Relaxed structures from a DFT study of an O vacancy near the interface of amorphous HfO2 on amorphous InGa3Zn2O8

They can include metastable forms and reference structures, such as a clean host or a free molecule. Learned potentials proposed many of the starting structures, and made any amorphous part.

A periodic cell (Ga30Hf40In10O159Zn20), relaxed in r2SCAN:
259
Lattice="11 0 0 0 11 0 0 0 25.96" pbc="T T T"
O 6.252 8.419 0.011
Ga 0.861 4.837 0.178
O 0.652 1.335 0.386
Ga 1.802 9.354 0.542
O 4.513 5.736 0.732
O 4.277 10.984 0.657
O 0.485 8.081 0.842
O 10.268 5.819 0.931
O 3.431 8.45 0.91
Zn 4.784 1.877 0.988
In 9.765 2.433 1.102
O 7.709 9.965 1.297
Zn 7.302 0.848 1.704
O 1.828 5.509 1.657
O 7.173 5.845 1.694
Zn 7.074 7.964 1.772
In 9.797 9.79 1.812
O 1.056 10.362 1.93
Ga 1.423 1.283 2.137
O 6.232 2.6 2.132
Zn 5.722 4.557 2.093
Ga 4.499 9.762 2.088
O 3.172 2.026 2.18
Ga 0.506 6.764 2.261
O 9.011 7.765 2.32
O 0.605 3.033 2.379
O 9.356 0.841 2.456
O 8.893 3.712 2.539
Ga 8.886 5.599 2.52
In 3.468 6.754 2.465
Zn 2.637 3.84 2.698
O 5.229 8.066 2.853
O 5.774 0.039 2.969
O 1.711 7.835 3.155
O 4.246 4.898 3.374
O 10.583 5.79 3.546
O 3.346 10.154 3.476
Zn 7.57 2.837 3.627
Zn 4.073 1.001 3.701
Ga 1.505 9.64 3.72
Ga 0.173 4.066 3.887
O 1.17 0.732 4.043
O 10.319 9.608 3.96
O 8.162 6.038 4.27
In 10.084 0.773 4.493
O 1.907 4.298 4.548
In 9.065 7.928 4.484
Ga 6.741 10.629 4.46
Ga 5.452 7.862 4.712
O 7.106 8.866 4.678
O 8.009 0.971 4.896
O 3.477 6.901 4.879
O 10.24 2.949 5.008
O 6.576 3.56 5.056
Ga 3.478 5.051 5.171
O 3.679 1.927 5.277
Ga 7.214 5.172 5.537
O 1.645 9.329 5.594
O 5.89 6.414 5.717
O 5.871 0.215 5.972
In 1.92 1.094 5.998
Ga 2.779 8.026 6.144
Zn 5.059 2.878 6.162
O 9.747 7.854 6.447
O 4.596 8.673 6.351
O 10.808 0.262 6.514
Ga 7.466 1.097 6.739
Zn 0.034 9.255 6.698
Ga 10.494 3.351 6.785
O 4.081 4.511 6.846
Ga 4.756 10.356 7.129
O 1.102 2.571 7.235
O 10.556 5.092 7.297
O 7.942 5.185 7.254
Zn 5.668 7.202 7.422
O 3.044 10.966 7.438
O 6.345 2.33 7.531
O 9.116 2.269 7.516
Ga 9.136 6.592 7.644
O 2.065 7.434 7.729
O 8.306 10.707 7.713
Ga 9.923 0.555 8.164
Zn 0.928 5.892 8.275
O 7.396 7.617 8.255
In 7.763 3.587 8.632
O 0.395 9.795 8.643
O 5.795 10.408 8.629
Zn 1.998 2.548 8.842
Ga 4.236 4.665 8.786
Ga 7.458 9.404 8.849
O 4.579 6.624 8.908
Ga 2.191 10.275 8.959
Zn 5.488 1.481 9.14
O 3.906 2.839 9.138
O 10.235 6.865 9.211
Ga 2.87 7.362 9.492
O 6.044 4.592 9.645
O 2.392 5.426 9.563
O 3.516 9.146 9.585
O 1.999 0.73 9.983
O 9.85 0.97 9.964
O 7.187 2.012 9.995
Ga 10.753 8.732 10.074
O 8.946 9.28 10.061
In 6.361 6.636 10.224
O 8.772 4.17 10.443
O 6.441 8.843 10.526
O 1.302 3.018 10.581
O 1.395 7.859 10.638
Ga 9.606 5.794 10.674
Ga 4.868 9.888 10.711
O 4.91 0.72 10.835
Ga 8.301 0.982 10.996
Zn 0.436 1.284 11.012
In 3.35 1.987 11.217
O 8.209 6.834 11.207
Zn 6.927 3.527 11.328
Ga 1.764 4.645 11.289
O 3.513 4.054 11.698
O 0.101 5.42 11.662
Ga 8.02 8.741 11.661
O 5.045 6.732 11.862
O 10.985 9.495 11.878
O 8 10.631 12.226
O 7.883 2.072 12.526
O 4.528 9.466 12.457
Ga 4.637 5.141 12.576
Ga 1.068 8.075 12.561
O 10.687 1.424 12.802
O 2.653 0.945 12.896
In 9.517 3.357 12.914
O 6.191 4.202 12.93
O 2.139 6.437 12.99
Zn 10.011 10.549 13.108
Zn 5.671 8.095 13.188
O 1.292 3.707 13.282
O 7.572 8.259 13.377
O 10.57 7.318 13.498
Zn 3.338 10.247 13.644
Hf 0.399 5.48 13.84
Hf 7.299 0.764 14.118
Hf 1.384 1.898 14.078
O 2.017 8.697 14.168
O 4.341 5.286 14.451
Zn 8.901 7.423 14.501
O 5.609 2.03 14.695
O 8.897 10.675 14.731
Hf 3.172 6.968 14.778
Hf 5.832 4.033 14.995
O 4.918 7.977 14.985
O 0.608 0.057 15.127
O 8.339 2.132 15.281
O 6.059 10.607 15.295
O 1.722 5.597 15.43
O 2.808 2.332 15.519
O 10.982 2.507 15.538
O 10.151 5.667 15.524
O 7.446 4.985 15.613
O 3.282 10.546 15.576
Hf 9.909 0.837 16.044
Hf 9.237 3.924 16.032
Hf 4.534 0.993 16.117
O 7.95 7.804 16.159
Hf 1.472 9.527 16.171
Hf 6.173 8.845 16.428
O 2.634 7.684 16.647
O 10.942 8.018 16.656
O 5.442 3.965 17
Hf 0.736 6.189 17.108
Hf 1.827 3.026 17.174
O 0.027 4.106 17.244
O 10.264 10.352 17.421
O 5.475 7.177 17.544
O 5.929 1.211 17.587
Hf 9.148 8.47 17.727
O 9.499 1.842 17.83
O 8.476 4.268 17.812
Hf 6.854 5.64 17.766
O 7.556 9.742 17.83
O 3.505 1.928 17.903
O 2.2 10.042 17.918
O 4.988 9.694 17.959
O 2.257 4.838 18.056
Hf 3.665 8.111 18.442
O 1.037 1.7 18.452
O 8.258 6.845 18.684
Hf 5.296 2.862 18.775
Hf 10.092 3.636 19.021
O 10.774 5.774 18.964
O 1.647 7.519 19.015
Hf 10.101 0.398 19.181
Hf 6.426 10.949 19.188
Hf 2.703 0.485 19.307
O 6.106 4.787 19.404
O 10.141 8.466 19.533
O 3.84 6.489 19.693
O 6.936 2.11 19.769
Hf 1.793 5.629 19.95
O 4.651 0.932 19.97
O 3.264 9.441 20.111
O 8.391 10.807 20.08
O 0.783 10.806 20.177
O 0.783 3.854 20.327
O 9.918 2.034 20.429
O 4.233 3.45 20.436
O 8.897 4.532 20.36
Hf 9.468 6.526 20.474
Hf 0.968 8.787 20.537
O 6.155 9.765 20.905
O 2.393 1.593 21.102
Hf 4.747 5.345 21.181
Hf 7.56 3.278 21.284
O 0.408 6.799 21.297
O 8.055 7.707 21.321
Hf 0.583 2.217 21.54
O 2.668 5.594 21.764
Hf 8.106 9.654 21.789
Hf 4.39 9.058 21.868
O 10.286 9.463 21.932
Hf 4.224 2.018 21.999
O 6.637 4.931 21.987
O 5.296 7.195 22.019
O 2.29 8.446 22.156
O 6.231 2.141 22.502
O 9.136 5.776 22.548
O 4.259 10.973 22.523
O 8.714 2.793 22.881
O 4.25 3.974 22.905
Hf 7.23 6.714 22.975
O 0.507 3.445 23.105
Hf 1.636 6.773 23.093
O 0.45 0.914 23.23
O 7.137 8.758 23.449
O 8.68 10.76 23.478
Hf 10.671 10.138 23.749
Hf 9.698 4.328 23.811
O 3.181 1.712 24.008
O 0.341 8.201 23.983
O 4.261 8.922 24.016
Hf 7.113 2.213 24.408
O 3.094 6.354 24.419
O 0.296 5.778 24.498
O 5.783 5.971 24.463
Hf 3.934 10.858 24.559
O 6.085 0.323 24.7
Hf 1.29 2.164 24.673
Hf 4.148 4.483 24.793
O 8.389 6.758 24.794
O 1.92 10.3 24.946
O 8.035 3.984 24.971
Hf 7.498 9.947 25.135
O 5.438 3.008 25.402
Hf 10.178 7.346 25.396
Hf 4.62 7.456 25.369
O 10.672 3.479 25.503
O 2.331 3.815 25.467
O 9.611 9.431 25.496
Zn 7.216 5.501 25.795
O 8.229 1.327 25.878

A periodic cell (Ga30Hf40In10O159Zn20), relaxed in r2SCAN:
259
Lattice="11 0 0 0 11 0 0 0 25.96" pbc="T T T"
Ga 0.886 4.81 0.231
O 0.657 1.3 0.334
Ga 1.861 9.303 0.542
O 4.32 10.97 0.634
O 4.566 5.696 0.69
O 0.675 7.918 0.733
O 3.52 8.432 0.888
Zn 4.804 1.868 1.001
O 10.29 5.782 0.954
In 9.74 2.431 1.075
O 7.69 9.957 1.31
Zn 7.301 0.849 1.721
O 1.873 5.484 1.691
O 7.21 5.855 1.694
Zn 7.121 7.957 1.796
In 9.79 9.838 1.828
O 1.034 10.321 1.88
Ga 1.414 1.278 2.095
O 3.172 2.01 2.141
O 6.262 2.596 2.124
Ga 4.536 9.759 2.085
Zn 5.785 4.548 2.155
O 0.602 3.035 2.328
Ga 0.536 6.754 2.271
O 9.11 7.786 2.26
O 9.339 0.866 2.454
O 8.897 3.701 2.534
Ga 8.919 5.576 2.525
In 3.491 6.764 2.474
Zn 2.683 3.817 2.702
O 5.267 8.065 2.837
O 5.774 0.043 2.976
O 1.717 7.86 3.14
O 4.274 4.91 3.364
O 3.338 10.151 3.429
O 10.606 5.782 3.556
Zn 4.059 0.983 3.684
Zn 7.611 2.798 3.653
Ga 1.495 9.666 3.706
Ga 0.198 4.05 3.865
O 1.176 0.752 3.998
O 10.332 9.646 3.963
O 8.169 6.077 4.243
In 10.092 0.797 4.505
O 1.93 4.259 4.534
In 9.106 7.948 4.463
Ga 6.763 10.658 4.466
O 7.147 8.892 4.649
Ga 5.494 7.905 4.699
O 8.015 1.015 4.909
O 3.459 6.904 4.864
O 10.244 2.964 5
O 6.59 3.586 5.036
O 3.697 1.958 5.229
Ga 3.485 5.058 5.158
Ga 7.213 5.206 5.511
O 1.639 9.376 5.578
O 5.881 6.441 5.698
O 5.898 0.23 5.988
In 1.914 1.217 5.973
Zn 5.083 2.888 6.117
Ga 2.783 8.074 6.095
O 4.599 8.717 6.326
O 9.745 7.926 6.444
O 10.82 0.343 6.545
Zn 0.025 9.343 6.681
Ga 7.46 1.131 6.765
Ga 10.466 3.403 6.775
O 4.087 4.503 6.83
Ga 4.757 10.398 7.132
O 1.109 2.693 7.237
O 10.5 5.173 7.213
O 7.889 5.234 7.252
O 3.049 0.052 7.416
Zn 5.661 7.245 7.401
O 6.294 2.343 7.559
O 9.099 2.337 7.556
Ga 9.087 6.646 7.592
O 2.044 7.53 7.702
O 8.308 10.78 7.794
Zn 0.948 5.952 8.052
Ga 9.927 0.652 8.211
O 7.375 7.678 8.261
In 7.681 3.631 8.625
Ga 4.229 4.665 8.727
O 0.377 9.856 8.685
O 5.753 10.456 8.675
Zn 1.865 2.515 8.917
O 4.538 6.655 8.874
Ga 7.426 9.457 8.872
Ga 2.201 10.327 8.889
Zn 5.425 1.546 9.196
O 10.191 6.917 9.177
O 3.789 2.892 9.253
O 2.348 5.479 9.44
Ga 2.846 7.421 9.453
O 3.471 9.199 9.619
O 6.007 4.614 9.651
O 1.997 0.752 10.014
O 7.158 2.054 10.041
Ga 10.707 8.663 9.993
O 9.893 1.066 10.068
O 8.917 9.313 10.132
In 6.28 6.66 10.201
O 8.855 4.173 10.427
O 1.025 3.124 10.565
Ga 9.532 5.892 10.612
O 1.348 7.847 10.639
O 6.379 8.854 10.55
Ga 4.833 9.946 10.729
O 4.878 0.778 10.912
Ga 8.256 0.972 11.009
Ga 1.696 4.782 11.042
Zn 0.514 0.336 11.116
O 8.121 6.827 11.235
In 3.287 2.011 11.31
Zn 7.031 3.507 11.452
O 0 5.399 11.625
In 10.227 2.991 11.695
Ga 7.931 8.742 11.677
O 3.217 4.073 11.851
O 4.964 6.747 11.856
O 10.985 9.566 11.855
O 7.827 10.667 12.238
O 8.214 2.209 12.509
Ga 4.494 5.16 12.525
O 4.466 9.517 12.485
Ga 1.074 8.137 12.557
O 10.732 1.138 12.698
O 5.993 4.136 12.883
O 2.117 6.5 12.947
O 2.521 1 12.966
Zn 5.589 8.114 13.178
Zn 9.853 10.412 13.198
O 0.64 3.591 13.326
O 7.503 8.256 13.405
O 10.546 7.426 13.462
Hf 0.355 5.559 13.747
Zn 3.329 10.352 13.694
Hf 7.155 0.792 14.036
Hf 1.112 1.792 14.171
O 1.996 8.764 14.188
O 5.39 1.914 14.419
O 4.184 5.299 14.422
Zn 8.749 7.209 14.415
O 9.534 5.303 14.631
O 8.702 10.62 14.732
Hf 3.122 7.043 14.752
Hf 5.55 3.908 14.925
O 4.883 8.007 14.998
O 0.42 0.03 15.198
O 5.989 10.638 15.319
O 7.966 2.063 15.384
O 10.489 2.377 15.361
O 1.528 5.793 15.377
O 2.474 2.386 15.554
O 3.172 10.661 15.635
O 7.083 4.817 15.736
Hf 9.056 3.808 15.837
Hf 9.629 0.757 16.096
Hf 4.534 1.087 16.131
O 7.904 7.633 16.238
Hf 1.45 9.592 16.218
Hf 6.168 8.873 16.439
O 4.809 3.257 16.669
O 2.651 7.695 16.683
O 10.906 7.931 16.658
O 0.158 4.173 16.992
Hf 1.952 3.087 17.324
Hf 0.958 6.285 17.262
O 5.458 7.182 17.53
O 10.27 10.344 17.482
O 5.918 1.103 17.614
O 8.705 4.491 17.619
Hf 7.039 5.816 17.618
O 9.351 1.845 17.849
Hf 9.194 8.469 17.75
O 7.595 9.764 17.759
O 3.395 1.725 18
O 5.02 9.634 18.024
O 2.128 10.038 17.989
O 2.384 4.916 18.12
O 0.832 1.899 18.51
Hf 3.738 8.049 18.486
Hf 5.292 2.776 18.726
O 6.111 4.615 18.821
O 8.293 6.909 18.756
Hf 10.186 3.639 18.853
O 10.845 5.747 18.931
O 1.708 7.48 19.033
Hf 10.124 0.469 19.202
Hf 6.471 10.916 19.234
Hf 2.752 0.393 19.426
O 10.213 8.421 19.528
O 6.962 2.043 19.755
O 3.899 6.474 19.81
O 4.696 0.893 20.032
Hf 1.825 5.624 20.056
O 3.304 9.413 20.135
O 8.445 10.754 20.082
O 8.895 4.483 20.166
O 0.795 10.838 20.212
O 0.797 3.884 20.315
O 4.357 3.468 20.434
O 9.861 2.092 20.469
Hf 9.514 6.443 20.455
Hf 0.967 8.791 20.57
O 6.213 9.725 20.958
O 2.421 1.66 21.094
Hf 7.714 3.183 21.241
Hf 4.72 5.311 21.331
O 0.453 6.781 21.304
O 8.145 7.669 21.32
Hf 0.58 2.252 21.541
O 6.693 4.889 21.782
Hf 8.184 9.605 21.815
O 2.665 5.534 21.861
Hf 4.427 9.022 21.905
O 10.362 9.453 21.938
Hf 4.279 1.998 22.008
O 5.362 7.166 22.072
O 2.321 8.419 22.174
O 9.17 5.633 22.404
O 6.287 2.118 22.466
O 4.246 10.947 22.508
O 4.303 3.954 22.938
Hf 7.304 6.639 22.926
O 8.73 2.799 22.95
O 0.492 3.458 23.107
O 0.493 0.905 23.206
Hf 1.651 6.764 23.163
O 7.32 8.652 23.495
O 8.746 10.733 23.484
Hf 10.731 10.129 23.779
Hf 9.663 4.383 23.908
O 3.199 1.696 24.002
O 0.307 8.165 23.97
O 4.344 8.909 24.02
Hf 7.14 2.157 24.394
O 5.864 5.911 24.425
O 3.16 6.357 24.416
O 0.339 5.762 24.533
O 6.101 0.266 24.631
Hf 3.943 10.845 24.559
Hf 1.299 2.182 24.651
O 8.561 6.416 24.676
Hf 4.184 4.454 24.858
O 1.942 10.229 24.919
O 8.061 3.859 25.101
Hf 7.541 9.953 25.156
O 5.453 2.949 25.38
Hf 10.198 7.329 25.441
Hf 4.712 7.426 25.362
O 10.704 3.466 25.51
O 2.357 3.806 25.476
O 9.648 9.386 25.532
O 8.238 1.204 25.842
Zn 7.223 5.43 25.814
O 6.387 8.328 25.927

A periodic cell (Ga30Hf40In10O159Zn20, charge +1, net moment 1 μB), relaxed in r2SCAN:
259
Lattice="11 0 0 0 11 0 0 0 25.96" pbc="T T T"
Ga 0.901 4.814 0.244
O 0.669 1.309 0.359
Ga 1.868 9.316 0.561
O 4.577 5.7 0.714
O 4.329 10.979 0.653
O 0.67 7.943 0.76
O 3.528 8.441 0.906
Zn 4.811 1.876 1.016
O 10.302 5.793 0.97
In 9.751 2.441 1.09
O 7.702 9.964 1.324
Zn 7.307 0.857 1.726
O 1.882 5.493 1.708
O 7.225 5.865 1.707
Zn 7.131 7.966 1.806
In 9.802 9.846 1.838
O 1.049 10.334 1.909
Ga 1.427 1.291 2.115
O 6.266 2.614 2.142
Zn 5.781 4.567 2.144
Ga 4.543 9.773 2.103
O 3.185 2.021 2.17
O 0.616 3.045 2.349
Ga 0.545 6.766 2.285
O 9.115 7.799 2.289
O 9.35 0.874 2.467
Ga 8.931 5.587 2.54
In 3.499 6.778 2.479
O 8.909 3.71 2.555
Zn 2.695 3.83 2.722
O 5.275 8.079 2.854
O 5.785 0.061 2.993
O 1.728 7.869 3.16
O 4.285 4.929 3.386
O 3.354 10.161 3.459
O 10.617 5.794 3.572
Zn 4.067 0.997 3.712
Zn 7.601 2.827 3.661
Ga 1.509 9.676 3.726
Ga 0.212 4.067 3.876
O 1.187 0.768 4.028
O 10.332 9.665 3.984
O 8.182 6.089 4.262
In 10.1 0.817 4.51
In 9.102 7.968 4.476
Ga 6.772 10.674 4.481
O 1.941 4.275 4.56
Ga 5.486 7.92 4.714
O 7.143 8.909 4.677
O 8.025 1.03 4.923
O 3.479 6.933 4.882
O 10.265 2.983 5.019
O 6.606 3.595 5.075
Ga 3.493 5.087 5.173
O 3.701 1.977 5.258
Ga 7.219 5.226 5.524
O 1.64 9.382 5.596
O 5.895 6.466 5.72
O 5.901 0.259 5.995
In 1.911 1.257 5.997
Zn 5.075 2.922 6.144
Ga 2.787 8.088 6.117
O 4.601 8.741 6.346
O 9.749 7.944 6.454
O 10.823 0.362 6.557
Zn 0.026 9.362 6.689
Ga 7.46 1.163 6.771
Ga 10.46 3.438 6.789
O 4.088 4.545 6.85
Ga 4.76 10.428 7.138
O 1.079 2.696 7.284
O 10.52 5.195 7.269
O 7.91 5.257 7.26
O 3.05 0.07 7.417
Zn 5.68 7.28 7.414
O 9.087 2.365 7.548
O 6.293 2.365 7.577
Ga 9.102 6.668 7.605
O 2.048 7.528 7.715
O 8.31 10.811 7.798
Ga 9.927 0.691 8.205
Zn 0.951 5.963 8.154
O 7.396 7.709 8.275
In 7.674 3.658 8.632
O 0.385 9.876 8.693
O 5.757 10.474 8.677
Ga 4.243 4.717 8.756
O 4.553 6.705 8.887
Ga 7.431 9.494 8.881
Ga 2.202 10.38 8.902
Zn 1.863 2.643 8.955
Zn 5.431 1.6 9.218
O 3.798 2.946 9.239
O 10.187 6.962 9.196
O 2.369 5.539 9.535
Ga 2.857 7.461 9.456
O 3.452 9.24 9.646
O 6.021 4.672 9.651
O 1.957 0.817 9.994
O 9.918 1.115 10.048
Ga 10.697 8.702 10.001
O 7.166 2.097 10.069
In 6.305 6.711 10.21
O 8.921 9.389 10.155
O 8.873 4.231 10.356
O 6.389 8.888 10.546
Ga 9.524 5.937 10.633
O 1.329 7.858 10.631
O 1.148 3.229 10.661
Ga 4.849 9.986 10.725
O 4.819 0.812 10.873
Ga 8.305 1.04 11.039
Zn 0.498 0.338 11.101
Ga 1.791 4.927 11.231
In 3.249 2.054 11.307
O 8.133 6.898 11.254
Zn 7.141 3.561 11.478
In 10.306 3.056 11.682
O 10.932 5.363 11.677
Ga 7.93 8.845 11.7
O 3.345 4.083 11.859
O 5.007 6.761 11.884
O 10.996 9.572 11.874
O 7.678 10.774 12.213
O 8.4 2.327 12.458
Ga 4.625 5.145 12.538
Ga 1.079 8.104 12.531
O 4.522 9.555 12.487
O 10.794 1.157 12.688
O 2.086 6.387 12.84
O 6.111 4.139 12.935
O 2.557 1.014 12.98
Zn 5.613 8.14 13.193
O 0.713 3.61 13.373
O 7.523 8.326 13.417
Zn 10.116 10.401 13.394
O 10.562 7.444 13.494
Zn 3.337 10.35 13.674
Hf 0.305 5.551 13.794
Hf 7.132 0.706 14.062
O 2.05 8.702 14.108
Hf 1.138 1.797 14.172
O 5.391 1.889 14.445
O 4.213 5.277 14.417
Zn 8.748 7.239 14.417
O 9.495 5.287 14.643
Hf 3.148 7.016 14.724
O 8.723 10.59 14.713
Hf 5.56 3.875 14.953
O 4.899 7.976 15.002
O 0.402 10.945 15.121
O 5.993 10.598 15.326
O 7.976 2.025 15.377
O 10.515 2.34 15.382
O 1.541 5.815 15.36
O 2.502 2.327 15.585
O 3.172 10.62 15.619
Hf 9.052 3.773 15.848
O 7.087 4.774 15.777
Hf 9.621 0.739 16.102
Hf 4.51 1.072 16.149
O 7.92 7.614 16.242
Hf 1.477 9.559 16.229
Hf 6.181 8.838 16.459
O 4.794 3.247 16.694
O 2.678 7.691 16.66
O 10.924 7.916 16.662
O 0.182 4.174 16.98
Hf 1.969 3.074 17.338
Hf 0.977 6.268 17.27
O 5.473 7.154 17.538
O 10.289 10.337 17.478
O 5.912 1.085 17.616
O 8.729 4.474 17.627
Hf 7.057 5.789 17.642
O 9.35 1.834 17.847
Hf 9.213 8.455 17.757
O 7.611 9.751 17.756
O 3.397 1.701 18.021
O 5.032 9.608 18.032
O 2.124 10.043 17.984
O 2.402 4.909 18.123
O 0.824 1.914 18.514
Hf 3.756 8.021 18.493
Hf 5.299 2.758 18.744
O 6.132 4.592 18.848
O 8.31 6.897 18.765
Hf 10.208 3.632 18.859
O 10.863 5.735 18.937
O 1.726 7.468 19.027
Hf 10.137 0.464 19.204
Hf 6.486 10.904 19.24
Hf 2.772 0.372 19.451
O 10.23 8.41 19.531
O 6.975 2.026 19.761
O 3.915 6.458 19.817
O 4.711 0.881 20.045
Hf 1.841 5.615 20.067
O 3.316 9.397 20.135
O 8.461 10.74 20.081
O 8.915 4.473 20.177
O 0.807 10.828 20.212
O 0.816 3.877 20.329
O 4.364 3.457 20.448
O 9.877 2.083 20.474
Hf 9.528 6.434 20.466
Hf 0.977 8.782 20.578
O 6.225 9.718 20.962
O 2.432 1.647 21.104
Hf 7.726 3.174 21.247
Hf 4.737 5.301 21.344
O 0.47 6.776 21.309
O 8.16 7.663 21.329
Hf 0.591 2.246 21.555
O 6.709 4.883 21.796
Hf 8.194 9.6 21.822
O 2.682 5.533 21.873
Hf 4.44 9.016 21.917
O 10.375 9.448 21.945
Hf 4.29 1.993 22.024
O 5.372 7.16 22.082
O 2.337 8.416 22.18
O 9.186 5.633 22.416
O 6.298 2.115 22.477
O 4.257 10.942 22.521
Hf 7.316 6.638 22.936
O 8.744 2.797 22.957
O 4.317 3.95 22.952
O 0.506 3.454 23.122
O 0.506 0.904 23.221
Hf 1.668 6.763 23.174
O 7.324 8.653 23.502
O 8.757 10.73 23.493
Hf 10.74 10.129 23.786
Hf 9.681 4.378 23.913
O 3.213 1.696 24.015
O 0.329 8.168 23.983
O 4.354 8.907 24.033
Hf 7.151 2.162 24.405
O 5.873 5.914 24.444
O 3.171 6.356 24.435
O 0.355 5.764 24.547
O 6.113 0.27 24.649
Hf 3.957 10.846 24.573
Hf 1.312 2.18 24.668
O 8.572 6.43 24.687
Hf 4.196 4.455 24.868
O 1.956 10.24 24.941
O 8.073 3.866 25.105
Hf 7.552 9.951 25.164
O 5.465 2.953 25.4
Hf 10.215 7.331 25.447
Hf 4.723 7.429 25.375
O 10.717 3.472 25.526
O 2.371 3.806 25.496
O 9.659 9.39 25.544
Zn 7.245 5.438 25.825
O 8.248 1.216 25.861
O 6.396 8.335 25.942
